Relaxed structures from a DFT study of interstitial Cr inside the layer in free-standing monolayer 2H-MoS2

They can include metastable forms and reference structures, such as a clean host or a free molecule. Learned potentials proposed many of the starting structures, and made any amorphous part.

A slab (CrMo36S72), relaxed in HSE06:
109
Lattice="18.902 0 0 -9.451 16.3696 0 0 0 19" pbc="T T F"
S 0 2.16 7.785
S -7.576 15.284 7.786
S 7.577 15.285 7.786
S 3.177 1.831 8.012
S 6.321 1.819 8.02
S 9.451 1.816 8.031
S 12.582 1.819 8.02
S 15.725 1.831 8.012
S 7.881 4.547 8.028
S 11.022 4.547 8.029
S -1.601 4.614 8.012
S 1.602 4.614 8.012
S 4.739 4.559 8.019
S 14.164 4.559 8.02
S -3.154 7.293 8.026
S 0 7.302 8.023
S 3.154 7.293 8.026
S 6.302 7.272 8.029
S 9.451 7.267 8.029
S 12.601 7.272 8.03
S -4.709 9.988 8.027
S -1.57 10.004 8.032
S 1.57 10.004 8.032
S 4.71 9.988 8.027
S 7.869 9.982 8.02
S 11.033 9.982 8.02
S -6.252 12.671 8.014
S -3.125 12.715 8.025
S 0 12.723 8.033
S 3.126 12.715 8.024
S 6.253 12.672 8.014
S 9.451 12.699 8.013
S -4.651 15.444 8.014
S -1.555 15.45 8.028
S 1.556 15.45 8.028
S 4.651 15.445 8.014
Mo -9.451 16.366 8.508
Mo -1.59 2.781 9.529
Mo 1.591 2.781 9.529
Mo -7.835 13.598 9.531
Mo 7.836 13.598 9.531
Mo -6.245 16.353 9.53
Mo 6.245 16.353 9.53
Mo 4.739 2.733 9.558
Mo 7.881 2.729 9.576
Mo 11.022 2.729 9.576
Mo 14.163 2.733 9.558
Mo -3.164 5.48 9.57
Mo 0 5.488 9.563
Mo 3.164 5.48 9.569
Mo 6.307 5.456 9.575
Mo 9.451 5.454 9.578
Mo 12.596 5.456 9.576
Mo -4.724 8.182 9.58
Mo -1.575 8.192 9.581
Mo 1.575 8.192 9.58
Mo 4.725 8.182 9.579
Mo 7.877 8.176 9.576
Mo 11.026 8.176 9.576
Mo -6.284 10.885 9.571
Mo -3.141 10.905 9.582
Mo 0 10.91 9.585
Mo 3.142 10.905 9.581
Mo 6.285 10.885 9.571
Mo 9.451 10.895 9.558
Mo -4.695 13.621 9.566
Mo -1.566 13.633 9.582
Mo 1.567 13.633 9.582
Mo 4.696 13.621 9.565
Mo -3.12 16.365 9.571
Mo 0 16.366 9.582
Mo 3.121 16.365 9.572
Cr -9.451 16.366 10.498
S 3.151 1.817 11.064
S 6.303 1.821 11.118
S 9.451 1.82 11.127
S 12.599 1.821 11.118
S 15.751 1.817 11.065
S 4.73 4.545 11.116
S 7.878 4.546 11.126
S 11.025 4.546 11.126
S 14.172 4.545 11.117
S -1.59 4.573 11.099
S 1.591 4.573 11.099
S -3.152 7.281 11.129
S 0 7.283 11.128
S 3.153 7.281 11.129
S 6.304 7.271 11.126
S 9.451 7.27 11.126
S 12.599 7.271 11.127
S -4.719 9.994 11.13
S -1.573 10.001 11.134
S 1.574 10.001 11.134
S 4.719 9.994 11.13
S 7.878 9.996 11.118
S 11.024 9.996 11.118
S -6.283 12.701 11.102
S -3.14 12.723 11.13
S 0 12.726 11.135
S 3.141 12.723 11.13
S 6.284 12.701 11.101
S 9.451 12.728 11.065
S -4.693 15.457 11.101
S -1.566 15.455 11.131
S 1.567 15.455 11.131
S 4.694 15.456 11.101
S 0.001 2.042 11.214
S -7.68 15.345 11.215
S 7.681 15.345 11.215

A slab (CrMo36S72, charge -1, net moment 1 μB), relaxed in HSE06:
109
Lattice="18.902 0 0 -9.451 16.3696 0 0 0 19" pbc="T T F"
S -0.017 2.165 7.752
S -7.576 15.27 7.751
S 7.638 15.325 7.764
S 12.576 1.819 7.939
S 15.723 1.84 7.937
S 11.007 4.543 7.944
S -1.608 4.625 7.933
S 1.589 4.607 7.949
S 14.154 4.56 7.93
S -3.155 7.3 7.925
S 0.003 7.307 7.933
S 3.152 7.291 7.947
S 9.437 7.263 7.944
S 12.591 7.271 7.936
S -4.706 9.987 7.926
S -1.563 10.01 7.934
S 1.578 10.011 7.941
S 4.715 9.995 7.944
S 7.865 9.985 7.941
S 11.025 9.98 7.932
S -6.249 12.664 7.936
S -3.12 12.717 7.933
S 0.008 12.729 7.941
S 3.14 12.726 7.94
S 6.271 12.692 7.933
S 9.456 12.703 7.942
S -1.56 15.453 7.947
S 1.561 15.455 7.943
S 4.674 15.455 7.933
S 3.129 1.805 7.999
S 6.288 1.817 7.962
S 9.435 1.817 7.953
S 4.717 4.536 7.962
S 7.86 4.539 7.956
S 6.291 7.264 7.953
S -4.664 15.441 7.951
Mo 0.048 0.022 8.51
Mo 15.698 0.004 9.465
Mo 4.712 2.72 9.516
Mo 7.865 2.724 9.505
Mo 11.011 2.728 9.493
Mo 14.154 2.74 9.476
Mo -1.619 2.811 9.471
Mo 1.545 2.805 9.505
Mo -0.008 5.508 9.486
Mo 3.153 5.486 9.501
Mo 6.291 5.45 9.506
Mo 9.439 5.45 9.496
Mo 12.586 5.457 9.484
Mo 15.725 5.498 9.476
Mo -4.726 8.184 9.479
Mo -1.576 8.201 9.483
Mo 1.574 8.202 9.493
Mo 4.721 8.188 9.499
Mo 7.868 8.174 9.494
Mo 11.019 8.172 9.485
Mo -3.135 10.903 9.483
Mo 0.005 10.915 9.49
Mo 3.146 10.913 9.494
Mo 6.286 10.895 9.489
Mo 9.45 10.891 9.478
Mo 12.625 10.869 9.477
Mo -7.822 13.566 9.475
Mo -4.681 13.607 9.488
Mo -1.559 13.63 9.493
Mo 1.573 13.637 9.493
Mo 4.708 13.632 9.484
Mo 7.85 13.598 9.467
Mo -6.247 16.305 9.508
Mo -3.121 16.358 9.501
Mo 0.001 16.364 9.498
Mo 3.126 16.366 9.488
Cr 0.171 0.083 10.653
S 3.112 1.797 11.03
S 9.446 1.816 11.047
S 12.592 1.823 11.033
S 15.738 1.832 10.997
S 11.018 4.546 11.039
S -1.617 4.617 11.02
S 1.577 4.613 11.042
S 14.162 4.556 11.027
S -3.158 7.295 11.032
S -0.007 7.305 11.042
S 3.147 7.297 11.049
S 6.295 7.273 11.047
S 9.446 7.27 11.04
S 12.596 7.273 11.03
S -4.711 9.986 11.033
S -1.569 10.006 11.037
S 1.574 10.012 11.044
S 4.719 10.003 11.045
S 7.875 9.996 11.035
S 11.027 9.988 11.029
S -6.257 12.659 11.021
S -3.125 12.709 11.043
S 0.008 12.726 11.044
S 3.148 12.731 11.042
S 6.291 12.712 11.026
S 9.455 12.719 10.999
S -4.662 15.428 11.042
S -1.557 15.446 11.049
S 1.572 15.455 11.045
S 4.702 15.464 11.024
S 6.294 1.81 11.055
S 4.714 4.546 11.055
S 7.869 4.543 11.05
S 7.725 15.378 11.143
S -0.06 2.183 11.235
S -7.573 15.22 11.249

A slab (CrMo36S72, charge +2), relaxed in rev-vdW-DF2:
109
Lattice="19.0201 0 0 -9.5101 16.4719 0 0 0 19" pbc="T T F"
S -1.581 4.79 7.827
S -7.737 15.452 7.828
S 4.574 15.452 7.827
S 3.194 1.833 7.936
S 6.355 1.839 7.929
S 9.502 1.839 7.928
S 12.664 1.833 7.935
S 1.601 4.592 7.936
S 4.77 4.583 7.933
S 7.929 4.583 7.927
S 11.088 4.583 7.932
S 14.258 4.592 7.935
S 3.186 7.327 7.928
S 6.349 7.319 7.927
S 9.508 7.319 7.927
S 12.672 7.328 7.928
S -3.187 7.381 7.926
S 0.025 7.381 7.926
S -4.747 10.07 7.924
S -1.581 10.081 7.925
S 1.585 10.069 7.923
S 4.76 10.054 7.928
S 7.929 10.055 7.933
S 11.098 10.054 7.929
S -6.295 12.765 7.927
S -3.154 12.805 7.925
S -0.009 12.805 7.925
S 3.133 12.765 7.927
S 6.336 12.795 7.936
S 9.522 12.795 7.936
S -4.69 15.546 7.927
S 1.527 15.546 7.926
S -1.581 15.553 7.924
S -0.021 1.817 7.983
S 15.879 1.817 7.983
S 7.93 15.587 7.984
Mo 6.371 0.004 9.501
Mo 9.487 0.004 9.5
Cr 17.439 0.917 9.5
Mo 4.773 2.749 9.501
Mo 11.085 2.749 9.5
Mo 1.623 2.766 9.5
Mo 7.929 2.757 9.501
Mo 14.234 2.766 9.499
Mo -1.581 3.189 9.499
Mo 3.183 5.502 9.5
Mo 6.35 5.495 9.501
Mo 9.508 5.495 9.5
Mo 12.675 5.503 9.5
Mo -3.179 5.565 9.499
Mo 0.016 5.565 9.5
Mo 4.768 8.232 9.5
Mo 7.929 8.23 9.501
Mo 11.09 8.232 9.5
Mo -4.768 8.259 9.5
Mo -1.581 8.267 9.5
Mo 1.605 8.259 9.5
Mo -6.326 10.957 9.501
Mo -3.164 10.983 9.501
Mo 0.002 10.983 9.5
Mo 3.163 10.957 9.5
Mo 6.339 10.969 9.501
Mo 9.519 10.969 9.501
Mo -7.864 13.68 9.501
Mo -4.725 13.712 9.501
Mo -1.581 13.725 9.501
Mo 1.562 13.712 9.5
Mo 4.701 13.68 9.5
Mo 7.928 13.688 9.501
Mo -9.123 16.253 9.5
Mo 5.961 16.252 9.5
Mo -6.266 16.447 9.501
Mo 3.104 16.447 9.5
S -0.022 1.817 11.017
S 15.879 1.817 11.016
S 7.929 15.587 11.016
S 3.193 1.834 11.065
S 6.355 1.839 11.073
S 9.503 1.839 11.072
S 12.664 1.833 11.064
S 1.6 4.592 11.064
S 4.77 4.583 11.069
S 7.929 4.583 11.073
S 11.088 4.583 11.068
S 14.258 4.592 11.064
S 3.186 7.327 11.072
S 6.349 7.319 11.074
S 9.509 7.319 11.073
S 12.672 7.327 11.072
S -3.187 7.38 11.073
S 0.024 7.381 11.074
S -4.747 10.069 11.077
S -1.581 10.081 11.076
S 1.585 10.069 11.077
S 4.76 10.054 11.073
S 7.929 10.055 11.069
S 11.098 10.054 11.073
S -6.296 12.765 11.075
S -3.154 12.805 11.076
S -0.008 12.805 11.076
S 3.133 12.765 11.074
S 6.336 12.795 11.065
S 9.521 12.795 11.065
S -4.69 15.546 11.075
S 1.527 15.546 11.074
S -1.581 15.553 11.078
S -1.581 4.789 11.172
S -7.737 15.452 11.173
S 4.575 15.452 11.172

A slab (CrMo36S72, charge +1, net moment 1 μB), relaxed in rev-vdW-DF2:
109
Lattice="19.0201 0 0 -9.5101 16.4719 0 0 0 19" pbc="T T F"
S 0 2.191 7.787
S -7.612 15.376 7.787
S 7.613 15.376 7.788
S 3.197 1.846 7.997
S 6.362 1.837 8.005
S 9.51 1.833 8.016
S 12.658 1.837 8.005
S 15.822 1.846 7.997
S 4.772 4.591 8.005
S 7.931 4.579 8.015
S 11.089 4.579 8.015
S 14.248 4.591 8.005
S -1.617 4.659 7.999
S 1.617 4.658 7.999
S -3.176 7.344 8.013
S 3.176 7.344 8.013
S 6.343 7.319 8.016
S 9.51 7.314 8.015
S 12.677 7.319 8.016
S 0 7.353 8.01
S -4.739 10.049 8.014
S 4.739 10.05 8.013
S 7.92 10.044 8.005
S 11.1 10.044 8.006
S -1.58 10.069 8.02
S 1.58 10.069 8.02
S -6.284 12.742 8
S 6.284 12.742 7.999
S -3.142 12.795 8.01
S 0 12.805 8.02
S 3.142 12.795 8.01
S 9.51 12.78 7.997
S -4.667 15.543 7.999
S 4.667 15.543 7.999
S -1.562 15.551 8.014
S 1.562 15.551 8.013
Mo 0 0 8.469
Mo -1.593 2.808 9.535
Mo 1.593 2.808 9.535
Mo -7.875 13.688 9.535
Mo 7.875 13.688 9.535
Mo -6.282 16.447 9.535
Mo 6.282 16.448 9.535
Mo 6.375 0.004 9.578
Mo 9.51 0.003 9.589
Mo 12.645 0.004 9.578
Mo 4.77 2.754 9.565
Mo 7.931 2.751 9.584
Mo 11.089 2.751 9.584
Mo 14.25 2.754 9.565
Mo 0 5.53 9.571
Mo 3.191 5.519 9.578
Mo 6.348 5.493 9.584
Mo 9.51 5.491 9.587
Mo 12.672 5.493 9.584
Mo 15.829 5.519 9.578
Mo -1.586 8.246 9.589
Mo 1.586 8.246 9.589
Mo 4.758 8.235 9.588
Mo 7.927 8.228 9.584
Mo 11.093 8.228 9.584
Mo 14.262 8.234 9.589
Mo 6.326 10.949 9.578
Mo 12.694 10.949 9.578
Mo -3.162 10.976 9.59
Mo 0 10.981 9.594
Mo 3.162 10.976 9.589
Mo 9.51 10.963 9.565
Mo -4.721 13.707 9.571
Mo -1.576 13.723 9.59
Mo 1.576 13.723 9.589
Mo 4.721 13.707 9.571
Cr 0.001 0 10.499
S 3.17 1.83 11.092
S 6.344 1.838 11.147
S 12.676 1.838 11.147
S 15.85 1.83 11.092
S -1.606 4.614 11.127
S 1.605 4.614 11.127
S 4.764 4.575 11.147
S 14.256 4.575 11.147
S 7.93 10.059 11.147
S 11.09 10.059 11.147
S -6.317 12.775 11.127
S 6.317 12.775 11.127
S 9.51 12.811 11.092
S -4.712 15.555 11.127
S 4.712 15.556 11.127
S 9.51 1.836 11.156
S 0 2.064 11.212
S 7.928 4.577 11.156
S 11.092 4.577 11.156
S -3.175 7.331 11.159
S 0 7.334 11.158
S 3.175 7.331 11.159
S 6.345 7.318 11.156
S 9.51 7.317 11.156
S 12.675 7.318 11.157
S -4.749 10.056 11.16
S -1.583 10.067 11.164
S 1.584 10.067 11.164
S 4.749 10.056 11.159
S -3.159 12.805 11.158
S 0 12.81 11.164
S 3.159 12.805 11.158
S -7.722 15.44 11.213
S 7.723 15.44 11.212
S -1.574 15.557 11.159
S 1.574 15.557 11.159

A slab (CrMo36S72), relaxed in rev-vdW-DF2:
109
Lattice="19.0201 0 0 -9.5101 16.4719 0 0 0 19" pbc="T T F"
S 0 2.185 7.76
S -7.617 15.379 7.758
S 7.62 15.381 7.76
S 3.191 1.843 8.001
S 6.358 1.834 8.009
S 9.511 1.831 8.02
S 12.663 1.834 8.01
S 15.829 1.843 8.001
S -1.61 4.649 8.002
S 1.611 4.649 8.002
S 4.767 4.59 8.01
S 7.93 4.579 8.019
S 11.091 4.578 8.019
S 14.254 4.59 8.01
S -3.173 7.342 8.018
S 3.174 7.342 8.019
S 6.341 7.321 8.021
S 9.51 7.316 8.019
S 12.68 7.321 8.021
S 0.001 7.352 8.015
S 7.919 10.049 8.01
S 11.102 10.049 8.01
S -4.738 10.053 8.018
S -1.579 10.069 8.024
S 1.58 10.07 8.024
S 4.739 10.053 8.019
S -6.289 12.753 8.001
S -3.143 12.796 8.013
S 0.001 12.805 8.024
S 3.144 12.796 8.014
S 6.291 12.753 8.002
S 9.51 12.787 8.001
S -4.678 15.543 8.001
S -1.565 15.549 8.017
S 1.566 15.549 8.018
S 4.68 15.543 8.002
Mo 0.002 0.001 8.453
Mo -1.592 2.799 9.536
Mo 1.592 2.799 9.536
Mo -7.882 13.694 9.535
Mo 7.883 13.695 9.536
Mo -6.29 16.451 9.535
Mo 6.292 16.452 9.536
Mo 6.369 0 9.58
Mo 9.511 0 9.591
Mo 12.652 0 9.581
Mo 7.929 2.749 9.586
Mo 11.091 2.749 9.586
Mo 4.766 2.752 9.567
Mo 14.254 2.752 9.567
Mo -3.183 5.516 9.581
Mo 0.001 5.526 9.575
Mo 3.184 5.516 9.581
Mo 6.345 5.493 9.587
Mo 9.51 5.491 9.589
Mo 12.675 5.493 9.587
Mo -4.754 8.236 9.592
Mo -1.584 8.246 9.593
Mo 1.585 8.246 9.594
Mo 4.755 8.236 9.592
Mo 7.926 8.231 9.587
Mo 11.095 8.231 9.586
Mo -6.325 10.957 9.58
Mo -3.161 10.977 9.592
Mo 0.001 10.982 9.597
Mo 3.162 10.977 9.593
Mo 6.326 10.957 9.581
Mo 9.511 10.968 9.567
Mo -4.723 13.709 9.573
Mo -1.576 13.722 9.592
Mo 1.577 13.722 9.593
Mo 4.725 13.709 9.574
Cr 0.003 0.001 10.497
S 3.164 1.826 11.091
S 6.34 1.834 11.147
S 12.681 1.835 11.147
S 15.857 1.827 11.091
S -1.598 4.602 11.13
S 1.599 4.602 11.13
S 4.759 4.573 11.147
S 14.262 4.573 11.148
S 7.93 10.065 11.148
S 11.092 10.065 11.147
S -6.323 12.787 11.128
S 6.325 12.787 11.13
S 9.511 12.819 11.091
S -4.725 15.556 11.128
S 4.727 15.556 11.129
S 9.51 1.834 11.157
S 0 2.051 11.242
S 7.927 4.576 11.157
S 11.094 4.576 11.157
S -3.172 7.329 11.161
S 0 7.332 11.161
S 3.173 7.329 11.162
S 6.344 7.319 11.158
S 9.511 7.32 11.157
S 12.677 7.319 11.158
S -4.749 10.06 11.161
S -1.583 10.068 11.166
S 1.584 10.068 11.167
S 4.75 10.061 11.162
S -3.16 12.807 11.16
S 0 12.81 11.166
S 3.161 12.807 11.161
S -7.733 15.446 11.241
S 7.736 15.448 11.242
S -1.577 15.556 11.16
S 1.578 15.556 11.161

A slab (CrMo36S72, charge -1, net moment 1 μB), relaxed in rev-vdW-DF2:
109
Lattice="19.0201 0 0 -9.5101 16.4719 0 0 0 19" pbc="T T F"
S -7.601 15.385 7.744
S 7.602 15.387 7.745
S 0 2.113 7.795
S 3.196 1.842 7.965
S 6.361 1.836 7.968
S 9.51 1.834 7.977
S 12.658 1.836 7.968
S 15.823 1.843 7.964
S -1.606 4.634 7.96
S 1.606 4.634 7.96
S 4.765 4.591 7.974
S 7.929 4.585 7.981
S 11.09 4.586 7.981
S 14.255 4.592 7.974
S -3.171 7.337 7.978
S 0 7.339 7.976
S 3.171 7.336 7.979
S 6.342 7.328 7.985
S 9.51 7.329 7.986
S 12.678 7.329 7.985
S -4.737 10.053 7.98
S -1.578 10.062 7.981
S 1.578 10.062 7.981
S 4.737 10.053 7.98
S 7.924 10.067 7.984
S 11.096 10.067 7.984
S -6.284 12.757 7.969
S -3.139 12.791 7.971
S 0 12.798 7.977
S 3.14 12.791 7.971
S 6.285 12.758 7.968
S 9.51 12.821 7.996
S -4.667 15.541 7.963
S -1.561 15.545 7.97
S 1.561 15.545 7.97
S 4.667 15.542 7.963
Mo 9.511 16.407 8.488
Mo -1.608 2.799 9.507
Mo 1.607 2.799 9.507
Mo 4.771 2.751 9.528
Mo 7.931 2.752 9.544
Mo 11.089 2.752 9.544
Mo 14.248 2.751 9.528
Mo -3.177 5.513 9.542
Mo 0 5.513 9.536
Mo 3.177 5.513 9.542
Mo 6.344 5.498 9.548
Mo 12.675 5.498 9.548
Mo -6.316 10.96 9.548
Mo 6.317 10.961 9.548
Mo 9.51 10.989 9.547
Mo -7.85 13.706 9.524
Mo -4.71 13.705 9.537
Mo -1.571 13.717 9.547
Mo 1.572 13.717 9.547
Mo 4.711 13.705 9.537
Mo 7.851 13.706 9.523
Mo -6.264 16.453 9.506
Mo -3.127 16.47 9.536
Mo 0 16.47 9.545
Mo 3.127 16.47 9.536
Mo 6.264 16.455 9.505
Mo 9.51 5.498 9.551
Mo -4.751 8.236 9.553
Mo -1.583 8.241 9.552
Mo 1.583 8.241 9.552
Mo 4.751 8.236 9.553
Mo 7.925 8.241 9.553
Mo 11.095 8.241 9.553
Mo -3.155 10.973 9.551
Mo 0 10.976 9.553
Mo 3.155 10.973 9.551
Cr 9.513 16.342 10.566
S 3.174 1.825 11.06
S 6.346 1.834 11.106
S 9.51 1.833 11.112
S 12.673 1.834 11.106
S 15.845 1.826 11.059
S -1.596 4.593 11.098
S 1.596 4.593 11.098
S 4.758 4.574 11.107
S 7.926 4.58 11.115
S 11.093 4.58 11.115
S 14.261 4.574 11.107
S -3.169 7.325 11.121
S 0 7.323 11.119
S 3.169 7.325 11.121
S 6.341 7.323 11.12
S 9.51 7.326 11.12
S 12.679 7.323 11.12
S -4.74 10.058 11.123
S -1.579 10.062 11.125
S 1.579 10.062 11.125
S 4.741 10.058 11.123
S 7.925 10.075 11.117
S 11.095 10.075 11.117
S -6.299 12.781 11.103
S -3.148 12.801 11.12
S 0 12.804 11.121
S 3.149 12.802 11.12
S 6.3 12.782 11.103
S 9.51 12.849 11.073
S -4.697 15.554 11.091
S -1.569 15.551 11.116
S 1.57 15.551 11.116
S 4.698 15.555 11.091
S -0.001 1.983 11.178
S -7.648 15.439 11.256
S 7.651 15.442 11.253
